Relaxed structures from a DFT study of B on C's site next to a vacancy of C in SiC (P63mc)

They can include metastable forms and reference structures, such as a clean host or a free molecule. Learned potentials proposed many of the starting structures, and made any amorphous part.

A periodic cell (BC198Si200, charge -1), relaxed in HSE06:
399
Lattice="15.3638 0 0 -7.6819 13.3055 0 0 0 20.1123" pbc="T T T"
Si 6.148 0.002 -0.001
Si 9.221 0.001 0.007
Si 1.534 2.646 0.005
Si 10.764 2.645 0.004
Si 13.83 2.643 0.006
Si 4.607 2.662 0.001
Si 7.682 2.661 -0.001
Si -3.064 5.312 -0.001
Si 0.006 5.315 0.002
Si 3.08 5.329 0.004
Si -1.524 7.979 0
Si 1.55 7.986 0.005
Si 4.636 8.008 0.008
Si 0.019 10.646 0.005
Si 3.108 10.643 0.033
Si 4.637 13.285 0.036
Si 6.363 10.544 0.066
C 7.703 7.951 1.849
C -6.069 10.615 1.844
C 6.134 0.006 1.885
C 9.171 0.021 1.891
C 12.202 0.02 1.912
C 1.52 2.652 1.89
C 4.597 2.67 1.886
C 7.665 2.676 1.885
C 10.739 2.667 1.89
C 13.803 2.67 1.892
C -3.071 5.32 1.885
C 0 5.322 1.887
C 6.137 5.345 1.882
C 9.221 5.319 1.88
C 3.081 5.355 1.889
C -4.589 7.966 1.875
C -1.528 7.981 1.886
C 1.54 7.996 1.891
C 4.655 8.107 1.898
C -3.058 10.641 1.881
C -0.01 10.651 1.89
C 3.019 10.677 1.909
B 7.574 13.155 1.897
C -4.6 13.3 1.882
Si 7.68 9.782 2.269
Si -0.048 1.725 2.523
Si 3.056 1.765 2.51
Si 6.131 1.782 2.512
Si 9.198 1.79 2.516
Si 12.273 1.78 2.528
Si -1.54 4.43 2.514
Si 1.536 4.435 2.513
Si 4.605 4.447 2.511
Si 10.752 4.437 2.512
Si 7.673 4.451 2.509
Si -3.064 7.088 2.51
Si 0.007 7.094 2.515
Si 6.149 7.132 2.502
Si 9.23 7.095 2.501
Si 3.098 7.152 2.518
Si -4.588 9.735 2.5
Si -1.536 9.756 2.513
Si 1.519 9.767 2.527
Si -6.142 12.382 2.508
Si -3.08 12.419 2.509
Si -0.025 12.426 2.517
Si 3.007 12.449 2.527
Si 4.607 9.962 2.606
Si 5.933 12.302 2.618
C 7.618 9.8 4.282
C -0.016 1.787 4.427
C 3.062 1.775 4.406
C 6.134 1.78 4.406
C 9.203 1.785 4.411
C 12.273 1.786 4.422
C -1.544 4.439 4.409
C 1.532 4.439 4.406
C 4.602 4.442 4.404
C 7.672 4.446 4.403
C 10.744 4.446 4.406
C -3.078 7.098 4.404
C -0.004 7.098 4.408
C 3.067 7.107 4.408
C 6.13 7.109 4.395
C 9.207 7.111 4.392
C -4.622 9.755 4.393
C -1.548 9.758 4.407
C 1.515 9.764 4.418
C -6.143 12.415 4.416
C -3.082 12.42 4.404
C -0.018 12.424 4.412
C 3.042 12.43 4.423
C 4.565 9.768 4.473
C 6.087 12.434 4.491
Si 6.13 0.005 5.027
Si 9.196 0.011 5.037
Si 15.347 0.001 5.013
Si 1.522 2.662 5.025
Si 4.595 2.665 5.023
Si 7.668 2.671 5.026
Si 10.741 2.672 5.032
Si 13.818 2.664 5.035
Si -0.006 5.323 5.026
Si 3.065 5.329 5.022
Si 6.135 5.336 5.019
Si 9.207 5.336 5.02
Si 12.285 5.325 5.026
Si -1.543 7.985 5.025
Si 1.528 7.99 5.03
Si 4.594 7.993 5.036
Si 7.66 8.019 4.971
Si 10.746 7.988 5.018
Si -3.089 10.646 5.02
Si 9.186 10.648 4.978
Si -0.018 10.65 5.032
Si 6.114 10.658 5.04
Si -4.622 13.303 5.026
Si 12.255 0.017 5.062
Si 3.04 10.658 5.055
C 3.065 0.004 6.915
C 6.134 0.006 6.915
C 9.202 0.009 6.924
C 12.266 0.012 6.943
C 15.355 0.002 6.914
C 1.53 2.665 6.916
C 4.6 2.667 6.912
C 7.671 2.669 6.914
C 10.741 2.669 6.92
C 13.816 2.666 6.923
C -0.006 5.325 6.915
C 3.066 5.327 6.912
C 6.137 5.331 6.908
C 9.209 5.331 6.908
C 12.284 5.325 6.914
C -1.542 7.986 6.913
C 1.529 7.987 6.918
C 4.601 7.985 6.922
C 7.672 8.002 6.88
C 10.748 7.986 6.907
C -3.084 10.646 6.908
C 6.139 10.643 6.927
C 9.198 10.639 6.886
C -0.012 10.65 6.919
C 3.054 10.655 6.936
Si 1.526 0.889 7.539
Si 4.598 0.891 7.541
Si 7.668 0.895 7.545
Si 13.819 0.889 7.545
Si -0.007 3.549 7.543
Si 3.064 3.552 7.54
Si 6.136 3.556 7.538
Si 9.207 3.557 7.541
Si 12.282 3.551 7.546
Si -1.542 6.211 7.541
Si 1.53 6.212 7.542
Si 4.601 6.214 7.542
Si 7.674 6.224 7.523
Si 10.748 6.214 7.536
Si -3.081 8.873 7.536
Si -0.008 8.875 7.543
Si 3.065 8.875 7.548
Si 6.14 8.874 7.541
Si 9.208 8.875 7.525
Si -4.626 11.531 7.524
Si -1.549 11.536 7.541
Si 4.599 11.537 7.55
Si 7.674 11.534 7.536
Si 10.737 0.897 7.557
Si 1.521 11.541 7.554
C 1.532 0.889 9.433
C 4.605 0.89 9.434
C 7.675 0.891 9.438
C 10.745 0.892 9.447
C 13.823 0.889 9.439
C 12.285 3.55 9.438
C -0.004 3.55 9.436
C 3.069 3.551 9.434
C 6.141 3.552 9.432
C 9.212 3.552 9.434
C -1.54 6.211 9.434
C 1.533 6.212 9.436
C 4.605 6.21 9.435
C 7.678 6.216 9.422
C 10.751 6.211 9.43
C -3.076 8.871 9.429
C -0.003 8.873 9.436
C 3.069 8.873 9.44
C 6.143 8.87 9.434
C 9.214 8.871 9.423
C -4.616 11.531 9.423
C -1.542 11.534 9.434
C 1.529 11.537 9.444
C 4.605 11.533 9.441
C 7.68 11.532 9.432
Si 3.068 0 10.048
Si 9.214 5.327 10.049
Si 7.68 7.985 10.05
Si 10.751 7.985 10.047
Si -3.078 10.646 10.048
Si 9.214 10.644 10.048
Si 6.14 0.003 10.056
Si 9.211 0.004 10.064
Si 12.286 0.003 10.059
Si 15.361 0.001 10.053
Si 1.533 2.662 10.053
Si 4.605 2.664 10.053
Si 7.677 2.665 10.055
Si 10.749 2.665 10.06
Si 13.823 2.662 10.057
Si -0.003 5.323 10.055
Si 3.07 5.324 10.055
Si 6.143 5.326 10.05
Si 12.288 5.324 10.054
Si -1.539 7.985 10.053
Si 1.533 7.986 10.058
Si 4.607 7.985 10.055
Si -0.005 10.647 10.059
Si 3.068 10.647 10.06
Si 6.144 10.645 10.053
C 0 -0.001 11.939
C 3.074 -0.001 11.935
C 6.146 0 11.942
C 9.218 0 11.949
C 12.29 -0.001 11.945
C -1.537 2.66 11.943
C 1.537 2.662 11.939
C 4.61 2.662 11.94
C 7.682 2.661 11.942
C 10.755 2.661 11.946
C -3.072 5.322 11.94
C 0.001 5.323 11.942
C 3.073 5.323 11.941
C 6.147 5.323 11.938
C 9.219 5.322 11.937
C -4.607 7.982 11.933
C -1.535 7.983 11.94
C 1.537 7.985 11.945
C 4.61 7.983 11.942
C 7.684 7.982 11.936
C -6.143 10.642 11.935
C -3.07 10.644 11.935
C 0.002 10.644 11.946
C 3.073 10.645 11.945
C 6.147 10.643 11.94
Si 0.001 1.773 12.568
Si 3.074 1.773 12.567
Si 6.146 1.774 12.57
Si 9.219 1.774 12.575
Si 12.292 1.771 12.576
Si -1.535 4.434 12.57
Si 1.538 4.435 12.57
Si 4.61 4.435 12.568
Si 7.683 4.435 12.569
Si 10.756 4.434 12.57
Si -3.07 7.095 12.567
Si 0.002 7.096 12.572
Si 3.074 7.096 12.571
Si 6.148 7.096 12.567
Si 9.222 7.095 12.564
Si -4.605 9.755 12.562
Si -1.534 9.757 12.569
Si 1.54 9.758 12.577
Si 4.611 9.757 12.571
Si 7.685 9.756 12.565
Si -6.144 12.417 12.564
Si -3.072 12.417 12.566
Si 0.001 12.418 12.575
Si 3.074 12.417 12.577
Si 6.147 12.417 12.57
C -4.595 9.751 14.449
C 0.006 1.773 14.456
C 3.077 1.773 14.457
C 6.149 1.773 14.462
C 9.222 1.771 14.466
C 12.297 1.764 14.469
C -1.53 4.432 14.46
C 1.542 4.434 14.461
C 4.613 4.434 14.46
C 7.686 4.433 14.46
C 10.762 4.429 14.461
C -3.063 7.092 14.458
C 0.008 7.094 14.463
C 3.078 7.094 14.462
C 6.152 7.094 14.458
C 9.229 7.09 14.454
C -1.525 9.754 14.46
C 1.549 9.758 14.472
C 4.616 9.755 14.461
C 7.691 9.753 14.454
C -6.139 12.415 14.452
C -3.066 12.415 14.457
C 0.005 12.417 14.465
C 3.078 12.415 14.469
C 6.151 12.414 14.46
Si -1.53 2.657 15.084
Si 1.541 2.659 15.082
Si 4.612 2.66 15.083
Si 7.686 2.659 15.085
Si 10.762 2.654 15.088
Si -3.065 5.317 15.083
Si 0.006 5.319 15.086
Si 3.078 5.321 15.086
Si 6.149 5.32 15.082
Si 9.227 5.317 15.079
Si -4.598 7.978 15.077
Si -1.528 7.98 15.083
Si 1.545 7.982 15.089
Si 4.615 7.981 15.082
Si 7.693 7.978 15.074
Si -6.13 10.638 15.068
Si -3.062 10.64 15.078
Si 0.01 10.643 15.089
Si 3.089 10.645 15.101
Si 6.154 10.639 15.08
Si -7.675 13.304 15.078
Si -4.603 13.303 15.077
Si -1.532 13.303 15.084
Si 1.542 13.302 15.09
Si 4.617 13.292 15.097
C -6.116 10.632 16.941
C 10.765 2.649 16.972
C -1.528 2.656 16.965
C 1.543 2.66 16.965
C 4.613 2.66 16.968
C 7.687 2.658 16.969
C -3.062 5.315 16.967
C 0.009 5.318 16.971
C 3.081 5.321 16.973
C 6.15 5.319 16.967
C 9.231 5.311 16.962
C -4.592 7.974 16.96
C -1.523 7.979 16.968
C 1.549 7.982 16.975
C 4.618 7.981 16.964
C 7.701 7.971 16.954
C -3.053 10.639 16.96
C 0.018 10.643 16.974
C 3.102 10.645 16.997
C 6.168 10.63 16.959
C -7.673 13.302 16.954
C -4.599 13.303 16.957
C -1.529 13.304 16.968
C 1.545 13.301 16.975
C 4.62 13.281 16.987
Si 1.545 0.882 17.594
Si 4.614 0.885 17.598
Si 7.689 0.884 17.6
Si 10.769 0.873 17.611
Si 13.833 0.88 17.598
Si 0.006 3.541 17.602
Si 3.076 3.546 17.603
Si 6.149 3.546 17.599
Si 9.228 3.538 17.598
Si 12.301 3.539 17.601
Si -1.527 6.204 17.6
Si 1.544 6.207 17.603
Si 4.617 6.212 17.604
Si 7.695 6.196 17.587
Si 10.766 6.201 17.594
Si -3.059 8.866 17.594
Si 0.013 8.868 17.602
Si 3.087 8.869 17.61
Si 6.166 8.856 17.583
Si 9.236 8.862 17.584
Si -4.588 11.529 17.583
Si -1.521 11.529 17.598
Si 1.557 11.529 17.611
Si 7.712 11.518 17.564
Si 4.66 11.507 17.652
C 7.758 11.512 19.413
C 1.546 0.884 19.473
C 4.614 0.889 19.487
C 7.685 0.887 19.49
C 10.77 0.864 19.5
C 13.824 0.881 19.471
C 0.001 3.542 19.492
C 6.145 3.549 19.49
C 9.228 3.532 19.489
C 12.297 3.539 19.491
C 3.072 3.551 19.495
C -1.529 6.205 19.49
C 1.542 6.211 19.494
C 4.616 6.221 19.5
C 7.7 6.178 19.472
C 10.766 6.198 19.484
C 6.182 8.823 19.454
C -3.056 8.866 19.485
C 0.013 8.871 19.493
C 3.089 8.874 19.501
C 9.242 8.857 19.472
C -4.566 11.533 19.467
C -1.514 11.532 19.488
C 1.566 11.53 19.501
C 4.712 11.478 19.598
Si 6.15 5.324 20.109
Si 9.232 5.306 20.106
Si 7.709 7.944 20.081
Si -4.592 7.973 20.103
Si -6.092 10.645 20.08
Si -3.05 10.643 20.107
Si -4.608 13.304 20.11
Si 7.681 13.272 20.09

A periodic cell (BC198Si200, charge +1), relaxed in DD-r2SCAN (15.1% exact exchange):
399
Lattice="15.3472 0 0 -7.6736 13.291 0 0 0 20.0951" pbc="T T T"
Si 9.209 0 -0.002
Si 12.275 0.001 -0.001
Si 9.208 5.318 -0.001
Si 12.274 5.318 0
Si -4.605 7.975 0
Si 7.674 7.978 -0.001
Si 0.002 10.633 -0.001
Si 3.072 10.635 -0.001
Si 6.143 10.637 -0.002
Si 9.205 10.634 0.002
B 0.04 0.015 1.866
C 3.091 0.005 1.877
C 6.148 0 1.883
C 9.201 0 1.884
C 12.25 0.003 1.885
C -1.552 2.695 1.884
C 4.599 2.667 1.875
C 7.67 2.662 1.881
C 10.737 2.665 1.883
C -3.075 5.325 1.885
C -0.002 5.298 1.879
C 3.07 5.299 1.876
C 6.138 5.317 1.883
C 9.206 5.319 1.883
C -4.6 7.968 1.884
C -1.533 7.969 1.883
C 1.535 7.97 1.883
C 4.601 7.966 1.882
C 7.674 7.976 1.884
C -6.118 10.61 1.886
C -3.067 10.632 1.883
C 0.002 10.631 1.884
C 3.068 10.631 1.884
C 6.134 10.624 1.884
Si 3.158 1.723 2.545
Si 6.153 1.763 2.518
Si 9.205 1.769 2.515
Si 12.255 1.765 2.521
Si -1.556 4.446 2.523
Si 4.616 4.437 2.518
Si 7.675 4.434 2.514
Si 10.737 4.435 2.515
Si 1.538 4.485 2.537
Si -3.073 7.09 2.515
Si 0.004 7.096 2.519
Si 3.067 7.096 2.518
Si 6.142 7.092 2.514
Si 9.208 7.091 2.513
Si -4.6 9.734 2.514
Si -1.529 9.746 2.515
Si 1.536 9.748 2.514
Si 4.603 9.746 2.514
Si 7.677 9.752 2.514
Si -6.109 12.377 2.536
Si -3.044 12.401 2.519
Si 0.005 12.402 2.514
Si 3.059 12.405 2.513
Si 6.114 12.408 2.53
Si -0.143 1.729 2.587
C -0.01 1.797 4.433
C 3.059 1.775 4.398
C 6.136 1.772 4.402
C 9.205 1.772 4.403
C 12.274 1.773 4.409
C -1.542 4.436 4.407
C 1.535 4.424 4.399
C 4.605 4.431 4.401
C 7.673 4.431 4.403
C 10.74 4.431 4.404
C -3.07 7.09 4.404
C 0 7.086 4.403
C 3.068 7.085 4.402
C 6.139 7.089 4.403
C 9.208 7.09 4.403
C -4.601 9.743 4.405
C -1.533 9.746 4.403
C 1.534 9.745 4.403
C 4.602 9.744 4.404
C 7.674 9.75 4.406
C -6.122 12.393 4.43
C -3.066 12.406 4.404
C -0.001 12.405 4.404
C 3.065 12.405 4.405
C 6.124 12.399 4.426
Si 9.207 -0.001 5.028
Si 1.528 2.661 5.04
Si 4.612 2.666 5.03
Si 7.675 2.66 5.027
Si 10.737 2.66 5.029
Si 13.792 2.673 5.047
Si -0.013 5.321 5.03
Si 3.079 5.32 5.029
Si 6.144 5.321 5.027
Si 9.207 5.319 5.027
Si 12.269 5.322 5.03
Si -4.606 7.975 5.028
Si -1.538 7.976 5.027
Si 1.535 7.976 5.028
Si 4.606 7.976 5.026
Si 7.674 7.978 5.026
Si -6.135 10.625 5.036
Si -3.069 10.629 5.027
Si 0.001 10.632 5.027
Si 3.069 10.633 5.026
Si 6.135 10.631 5.032
Si -4.604 13.273 5.038
Si -1.532 13.289 5.03
Si 4.598 13.287 5.036
Si 7.674 13.275 5.022
C 0 0.002 6.908
C 3.073 0.004 6.913
C 6.139 0.001 6.91
C 9.207 0.001 6.91
C 12.273 0.002 6.916
C 1.535 2.659 6.91
C 4.601 2.658 6.906
C 7.672 2.658 6.908
C 10.74 2.659 6.911
C 13.806 2.661 6.919
C 0.001 5.315 6.907
C 3.067 5.315 6.906
C 6.138 5.316 6.908
C 9.207 5.317 6.909
C 12.275 5.317 6.911
C -4.605 7.974 6.91
C -1.535 7.974 6.908
C 1.534 7.974 6.908
C 4.603 7.974 6.908
C 7.673 7.974 6.909
C -3.069 10.633 6.909
C 0 10.633 6.909
C 3.069 10.633 6.909
C 6.137 10.63 6.914
C 9.208 10.629 6.916
Si 1.533 0.883 7.541
Si 4.607 0.886 7.542
Si 7.674 0.886 7.54
Si 10.74 0.887 7.542
Si 13.809 0.884 7.541
Si -0.003 3.545 7.542
Si 3.07 3.545 7.541
Si 6.14 3.546 7.538
Si 9.206 3.546 7.539
Si 12.271 3.547 7.545
Si -1.538 6.204 7.539
Si 1.534 6.204 7.538
Si 4.605 6.204 7.538
Si 7.673 6.204 7.539
Si 10.74 6.204 7.54
Si -3.071 8.86 7.539
Si -0.001 8.861 7.539
Si 3.069 8.862 7.538
Si 6.139 8.86 7.54
Si 9.207 8.859 7.542
Si -4.604 11.516 7.54
Si -1.534 11.518 7.539
Si 1.535 11.519 7.539
Si 4.603 11.518 7.54
Si 7.672 11.517 7.539
C 1.535 0.886 9.427
C 4.605 0.887 9.428
C 7.673 0.887 9.427
C 10.741 0.887 9.43
C 13.812 0.886 9.428
C 0 3.545 9.428
C 3.069 3.544 9.427
C 6.138 3.544 9.426
C 9.207 3.545 9.428
C 12.275 3.545 9.431
C -1.535 6.202 9.426
C 1.534 6.202 9.426
C 4.603 6.202 9.426
C 7.672 6.202 9.427
C 10.742 6.203 9.428
C -3.07 8.86 9.427
C 0 8.861 9.427
C 3.069 8.86 9.427
C 6.138 8.859 9.428
C 9.208 8.859 9.43
C -4.604 11.519 9.428
C -1.535 11.519 9.427
C 1.534 11.519 9.427
C 4.603 11.519 9.428
C 7.673 11.519 9.428
Si -0.001 -0.001 10.048
Si 3.07 0 10.048
Si 6.14 0 10.049
Si 9.207 0 10.049
Si 12.276 0 10.048
Si 1.534 2.658 10.048
Si 4.605 2.658 10.049
Si 7.673 2.658 10.048
Si 13.81 2.658 10.048
Si -3.071 5.317 10.049
Si -0.001 5.317 10.048
Si 3.069 5.317 10.048
Si 6.138 5.317 10.048
Si 9.207 5.317 10.049
Si -4.605 7.974 10.049
Si -1.535 7.975 10.048
Si 1.534 7.975 10.048
Si 4.604 7.975 10.048
Si 7.673 7.974 10.049
Si -6.14 10.632 10.048
Si -3.069 10.633 10.048
Si 0 10.633 10.048
Si 3.069 10.633 10.048
Si 6.138 10.632 10.048
Si 10.74 2.659 10.05
C 0 0 11.93
C 3.07 0 11.931
C 6.139 0 11.932
C 9.207 0 11.932
C 12.277 0 11.931
C -1.535 2.659 11.931
C 1.535 2.659 11.931
C 4.604 2.659 11.932
C 7.673 2.659 11.932
C 10.742 2.659 11.933
C -3.07 5.317 11.932
C 0 5.317 11.931
C 3.069 5.317 11.931
C 6.138 5.317 11.931
C 9.208 5.317 11.932
C -4.604 7.974 11.932
C -1.535 7.975 11.932
C 1.534 7.974 11.932
C 4.604 7.974 11.931
C 7.673 7.974 11.932
C -6.139 10.633 11.931
C -3.069 10.633 11.931
C 0 10.633 11.932
C 3.069 10.632 11.931
C 6.138 10.632 11.931
Si -0.001 1.772 12.556
Si 3.07 1.772 12.556
Si 6.139 1.772 12.559
Si 9.208 1.772 12.56
Si 12.276 1.772 12.558
Si -1.536 4.432 12.557
Si 1.534 4.432 12.556
Si 4.605 4.431 12.558
Si 7.673 4.431 12.559
Si 10.742 4.431 12.56
Si -3.07 7.089 12.56
Si 0 7.089 12.559
Si 3.069 7.089 12.558
Si 6.139 7.089 12.559
Si 9.208 7.089 12.56
Si -4.604 9.746 12.558
Si -1.535 9.747 12.559
Si 1.534 9.747 12.559
Si 4.603 9.747 12.558
Si 7.673 9.746 12.558
Si -6.139 12.404 12.556
Si -3.068 12.404 12.557
Si 0 12.405 12.559
Si 3.068 12.404 12.558
Si 6.138 12.405 12.557
C 0 1.773 14.446
C 3.07 1.772 14.448
C 6.139 1.772 14.45
C 12.277 1.773 14.449
C -1.535 4.432 14.448
C 1.535 4.433 14.447
C 4.604 4.431 14.449
C 7.674 4.431 14.45
C 3.069 7.089 14.45
C 6.139 7.089 14.45
C -4.602 9.746 14.447
C 1.535 9.747 14.45
C 4.603 9.746 14.447
C 7.674 9.747 14.448
C -6.138 12.405 14.446
C -3.068 12.404 14.447
C 0 12.404 14.45
C 3.068 12.404 14.447
C 6.138 12.405 14.447
C 9.208 1.772 14.45
C 10.743 4.431 14.45
C -3.069 7.089 14.45
C 0 7.089 14.451
C 9.208 7.089 14.45
C -1.534 9.746 14.45
Si 6.14 -0.001 15.067
Si 9.208 0 15.069
Si -1.536 2.661 15.061
Si 1.534 2.66 15.054
Si 4.606 2.658 15.063
Si 7.675 2.659 15.069
Si 10.743 2.659 15.069
Si -3.07 5.318 15.069
Si -0.001 5.318 15.065
Si 3.07 5.319 15.064
Si 6.14 5.318 15.068
Si 9.208 5.318 15.069
Si -4.604 7.975 15.069
Si -1.535 7.975 15.069
Si 1.535 7.976 15.069
Si 4.605 7.976 15.068
Si 7.674 7.975 15.069
Si -6.137 10.631 15.065
Si -3.069 10.632 15.068
Si 0 10.633 15.069
Si 3.069 10.633 15.069
Si 6.137 10.632 15.065
Si -7.674 13.29 15.062
Si -4.602 13.288 15.061
Si 4.602 13.289 15.065
C 0 0 16.949
C -1.535 2.662 16.949
C 1.536 2.662 16.947
C -6.135 10.631 16.946
C 6.136 10.631 16.947
C -4.599 13.289 16.947
C 4.6 13.29 16.946
C 6.141 -0.001 16.953
C 9.208 0 16.954
C 4.606 2.658 16.954
C 7.674 2.659 16.954
C 10.743 2.659 16.954
C -3.069 5.317 16.955
C 0 5.317 16.957
C 3.07 5.318 16.955
C 6.14 5.317 16.955
C 9.208 5.317 16.955
C -4.603 7.975 16.954
C -1.534 7.974 16.956
C 1.535 7.975 16.955
C 4.604 7.975 16.954
C 7.674 7.975 16.954
C -3.068 10.632 16.955
C 0.001 10.633 16.955
C 3.069 10.633 16.954
Si 1.541 0.882 17.548
Si 4.609 0.883 17.576
Si 7.676 0.886 17.58
Si 10.742 0.886 17.581
Si 13.803 0.887 17.568
Si -0.005 3.545 17.558
Si 3.076 3.548 17.555
Si 6.143 3.547 17.579
Si 9.209 3.546 17.581
Si 12.275 3.547 17.58
Si -1.538 6.204 17.581
Si 1.535 6.207 17.578
Si 4.608 6.206 17.579
Si 7.675 6.205 17.582
Si 10.742 6.204 17.582
Si -3.07 8.86 17.582
Si 0 8.862 17.582
Si 3.071 8.863 17.581
Si 6.14 8.862 17.581
Si 9.209 8.861 17.582
Si -4.604 11.515 17.579
Si -1.533 11.518 17.581
Si 1.536 11.519 17.582
Si 4.605 11.519 17.58
Si 7.674 11.509 17.569
C 13.798 0.894 19.444
C 7.676 11.507 19.444
C 1.551 0.887 19.451
C 4.609 0.885 19.47
C 7.675 0.887 19.472
C 10.741 0.887 19.472
C -0.001 3.542 19.488
C 3.078 3.549 19.478
C 6.139 3.546 19.472
C 9.208 3.546 19.473
C 12.28 3.547 19.474
C -1.533 6.2 19.475
C 1.535 6.202 19.473
C 4.604 6.202 19.473
C 7.673 6.204 19.473
C 10.743 6.203 19.473
C -3.068 8.86 19.474
C 0.001 8.86 19.474
C 3.07 8.861 19.473
C 6.138 8.861 19.473
C 9.21 8.861 19.473
C -4.604 11.52 19.472
C -1.533 11.518 19.473
C 1.535 11.519 19.474
C 4.605 11.52 19.473
Si 1.543 2.652 19.918
Si 4.619 2.65 20.083
Si 13.799 2.644 20.091
Si 7.677 2.658 20.09
Si 10.741 2.658 20.091
Si 0 5.326 20.089
Si 3.071 5.33 20.085
Si 6.142 5.319 20.093
Si -1.534 7.976 20.093
Si 1.536 7.98 20.092
Si 4.606 7.978 20.092
Si -3.068 10.632 20.093
Si -4.593 13.286 20.086
Si -1.527 13.288 20.091
Si 7.66 13.285 20.052
